Relaxed structures: Fm-3m Au(110) on Pbcm PbO(100)

9 cells of Au(110) on 4 of PbO(100), with [3-3-2] along [001]; the film is strained by +0.3% and −3.6% in the plane and +2.9% along its normal. The learned potential PET-MAD placed the film on the substrate, for up to three pairs of terminations. DFT then relaxed up to 6 Å on each side of the interface, with the rest of the substrate held and the rest of the film rigid, and the same atoms of each slab alone.

The interface (Au72O64Pb64), relaxed in r2SCAN+rVV10:
200
Lattice="-9.448 0 0 -4.724 -11.0045 0 0 0 48" pbc="T T F"
Pb -10.617 -8.216 7.25
Pb -5.893 -8.216 7.25
Pb -8.255 -5.585 7.248
Pb -3.531 -5.585 7.248
Pb -5.893 -2.714 7.25
Pb -1.169 -2.714 7.25
Pb -8.255 -0.083 7.248
Pb -3.531 -0.083 7.248
O -8.254 -7.772 7.813
O -3.53 -7.772 7.813
O -10.617 -6.026 7.812
O -5.893 -6.026 7.812
O -8.254 -2.27 7.813
O -3.53 -2.27 7.813
O -5.893 -0.524 7.812
O -1.169 -0.524 7.812
O -12.98 -10.519 9.403
O -8.256 -10.519 9.403
O -10.615 -8.78 9.405
O -5.891 -8.78 9.405
O -8.256 -5.017 9.403
O -3.532 -5.017 9.403
O -10.615 -3.278 9.405
O -5.891 -3.278 9.405
Pb -10.614 -10.966 9.967
Pb -5.891 -10.966 9.967
Pb -12.976 -8.334 9.971
Pb -8.252 -8.334 9.971
Pb -10.614 -5.464 9.967
Pb -5.891 -5.464 9.967
Pb -8.252 -2.832 9.971
Pb -3.528 -2.832 9.971
Pb -10.629 -8.195 13.179
Pb -5.905 -8.195 13.179
Pb -8.267 -5.56 13.179
Pb -3.543 -5.56 13.179
Pb -5.905 -2.693 13.179
Pb -1.181 -2.693 13.179
Pb -8.267 -0.058 13.179
Pb -3.543 -0.058 13.179
O -8.267 -7.751 13.749
O -3.543 -7.751 13.749
O -10.629 -6.005 13.749
O -5.905 -6.005 13.749
O -8.267 -2.248 13.749
O -3.543 -2.248 13.749
O -5.905 -0.503 13.749
O -1.181 -0.503 13.749
O -12.991 -10.502 15.34
O -8.267 -10.502 15.34
O -10.629 -8.756 15.34
O -5.905 -8.756 15.34
O -8.267 -4.999 15.34
O -3.543 -4.999 15.34
O -10.629 -3.254 15.34
O -5.905 -3.254 15.34
Pb -10.629 -10.947 15.91
Pb -5.905 -10.947 15.91
Pb -12.991 -8.311 15.91
Pb -8.267 -8.311 15.91
Pb -10.629 -5.444 15.91
Pb -5.905 -5.444 15.91
Pb -8.267 -2.809 15.91
Pb -3.543 -2.809 15.91
Pb -10.629 -8.195 19.094
Pb -5.905 -8.195 19.094
Pb -8.267 -5.56 19.094
Pb -3.543 -5.56 19.094
Pb -5.905 -2.693 19.094
Pb -1.181 -2.693 19.094
Pb -8.267 -0.058 19.094
Pb -3.543 -0.058 19.094
O -8.267 -7.751 19.664
O -3.543 -7.751 19.664
O -10.629 -6.005 19.664
O -5.905 -6.005 19.664
O -8.267 -2.248 19.664
O -3.543 -2.248 19.664
O -5.905 -0.503 19.664
O -1.181 -0.503 19.664
O -12.991 -10.502 21.255
O -8.267 -10.502 21.255
O -10.629 -8.756 21.255
O -5.905 -8.756 21.255
O -8.267 -4.999 21.255
O -3.543 -4.999 21.255
O -10.629 -3.254 21.255
O -5.905 -3.254 21.255
Pb -10.629 -10.947 21.826
Pb -5.905 -10.947 21.826
Pb -12.991 -8.311 21.826
Pb -8.267 -8.311 21.826
Pb -10.629 -5.444 21.826
Pb -5.905 -5.444 21.826
Pb -8.267 -2.809 21.826
Pb -3.543 -2.809 21.826
Pb -13.027 -10.989 25.02
Pb -8.234 -10.999 25.03
Pb -10.605 -8.12 25.011
Pb -5.934 -8.129 25.042
Pb -8.241 -5.484 25.034
Pb -3.566 -5.491 25.018
Pb -5.934 -2.62 25.03
Pb -1.155 -2.627 25.026
O -8.266 -7.663 25.579
O -3.535 -7.671 25.582
O -10.621 -5.939 25.586
O -5.895 -5.945 25.577
O -8.258 -2.155 25.613
O -3.537 -2.179 25.566
O -1.178 -0.453 25.613
O -5.9 -0.431 25.562
O -12.991 -10.412 27.168
O -8.283 -10.441 27.193
O -10.645 -8.691 27.167
O -5.894 -8.666 27.213
O -8.262 -4.934 27.199
O -3.512 -4.925 27.177
O -10.615 -3.198 27.178
O -5.884 -3.173 27.193
Pb -10.626 -10.871 27.708
Pb -12.98 -8.255 27.714
Pb -10.636 -5.357 27.718
Pb -3.552 -2.741 27.724
Pb -5.905 -10.864 27.808
Pb -8.289 -8.229 27.796
Pb -5.893 -5.385 27.794
Pb -8.27 -2.747 27.801
Au -9.341 -1.305 30.346
Au -8.78 -9.849 30.447
Au -6.21 -8.664 30.413
Au -3.595 -7.432 30.396
Au -10.363 -6.172 30.391
Au -7.747 -4.932 30.41
Au -2.531 -2.547 30.42
Au -6.693 -0.057 30.425
Au -5.168 -3.746 30.451
Au -13.539 -9.885 31.772
Au -10.899 -8.606 31.769
Au -8.283 -7.383 31.792
Au -5.672 -6.21 31.795
Au -3.055 -4.995 31.773
Au -9.864 -3.725 31.777
Au -7.249 -2.489 31.798
Au -4.609 -1.294 31.823
Au -1.975 -0.109 31.791
Au -8.804 -9.85 33.346
Au -6.188 -8.643 33.332
Au -3.562 -7.425 33.302
Au -10.389 -6.177 33.304
Au -7.76 -4.951 33.335
Au -5.142 -3.743 33.35
Au -2.515 -2.543 33.329
Au -9.336 -1.297 33.327
Au -6.709 -0.049 33.324
Au -13.534 -9.849 34.795
Au -10.91 -8.62 34.794
Au -8.288 -7.403 34.791
Au -5.66 -6.192 34.791
Au -3.037 -4.977 34.793
Au -9.862 -3.746 34.796
Au -7.241 -2.507 34.794
Au -4.611 -1.293 34.8
Au -1.981 -0.081 34.792
Au -8.81 -9.853 36.296
Au -6.186 -8.631 36.296
Au -3.561 -7.408 36.296
Au -10.385 -6.185 36.296
Au -7.76 -4.962 36.296
Au -5.136 -3.74 36.296
Au -2.511 -2.517 36.296
Au -9.335 -1.294 36.296
Au -6.71 -0.071 36.296
Au -13.532 -9.852 37.774
Au -10.907 -8.629 37.774
Au -8.283 -7.406 37.774
Au -5.658 -6.184 37.774
Au -3.034 -4.961 37.774
Au -9.857 -3.738 37.774
Au -7.233 -2.515 37.774
Au -4.608 -1.293 37.774
Au -1.984 -0.07 37.774
Au -8.81 -9.856 39.359
Au -6.185 -8.633 39.359
Au -3.561 -7.411 39.359
Au -10.384 -6.188 39.359
Au -7.76 -4.965 39.359
Au -5.136 -3.743 39.359
Au -2.511 -2.52 39.359
Au -9.335 -1.297 39.359
Au -6.71 -0.074 39.359
Au -13.534 -9.857 40.71
Au -10.909 -8.634 40.71
Au -8.285 -7.412 40.71
Au -5.66 -6.189 40.71
Au -3.036 -4.966 40.71
Au -9.859 -3.743 40.71
Au -7.235 -2.521 40.71
Au -4.611 -1.298 40.71
Au -1.986 -0.075 40.71

The strained slab of Fm-3m Au(110) alone (Au72), relaxed in r2SCAN+rVV10:
72
Lattice="-9.448 0 0 -4.724 -11.0045 0 0 0 24" pbc="T T F"
Au -8.807 -9.848 6.888
Au -6.182 -8.625 6.888
Au -3.558 -7.403 6.888
Au -10.382 -6.18 6.888
Au -7.757 -4.957 6.888
Au -5.133 -3.735 6.888
Au -2.508 -2.512 6.888
Au -9.332 -1.289 6.888
Au -6.707 -0.066 6.888
Au -13.531 -9.848 8.223
Au -10.907 -8.625 8.223
Au -8.282 -7.403 8.223
Au -5.658 -6.18 8.223
Au -3.033 -4.957 8.223
Au -9.857 -3.735 8.223
Au -7.232 -2.512 8.223
Au -4.608 -1.289 8.223
Au -1.983 -0.066 8.223
Au -8.807 -9.848 9.795
Au -6.183 -8.625 9.795
Au -3.558 -7.402 9.795
Au -10.382 -6.18 9.795
Au -7.757 -4.957 9.795
Au -5.133 -3.734 9.795
Au -2.509 -2.511 9.795
Au -9.332 -1.289 9.795
Au -6.708 -0.066 9.795
Au -13.531 -9.847 11.243
Au -10.907 -8.625 11.243
Au -8.282 -7.402 11.243
Au -5.658 -6.179 11.243
Au -3.034 -4.957 11.243
Au -9.857 -3.734 11.243
Au -7.233 -2.511 11.243
Au -4.608 -1.288 11.243
Au -1.984 -0.066 11.243
Au -8.807 -9.847 12.759
Au -6.183 -8.624 12.759
Au -3.558 -7.402 12.759
Au -10.382 -6.179 12.759
Au -7.758 -4.956 12.759
Au -5.133 -3.733 12.759
Au -2.509 -2.511 12.759
Au -9.332 -1.288 12.759
Au -6.708 -0.065 12.759
Au -13.529 -9.846 14.237
Au -10.904 -8.623 14.237
Au -8.28 -7.4 14.237
Au -5.655 -6.177 14.237
Au -3.031 -4.955 14.237
Au -9.855 -3.732 14.237
Au -7.23 -2.509 14.237
Au -4.606 -1.287 14.237
Au -1.981 -0.064 14.237
Au -8.807 -9.85 15.822
Au -6.183 -8.627 15.822
Au -3.558 -7.405 15.822
Au -10.382 -6.182 15.822
Au -7.757 -4.959 15.822
Au -5.133 -3.737 15.822
Au -2.509 -2.514 15.822
Au -9.332 -1.291 15.822
Au -6.708 -0.068 15.822
Au -13.531 -9.851 17.174
Au -10.906 -8.628 17.174
Au -8.282 -7.405 17.174
Au -5.658 -6.183 17.174
Au -3.033 -4.96 17.174
Au -9.857 -3.737 17.174
Au -7.232 -2.514 17.174
Au -4.608 -1.292 17.174
Au -1.983 -0.069 17.174
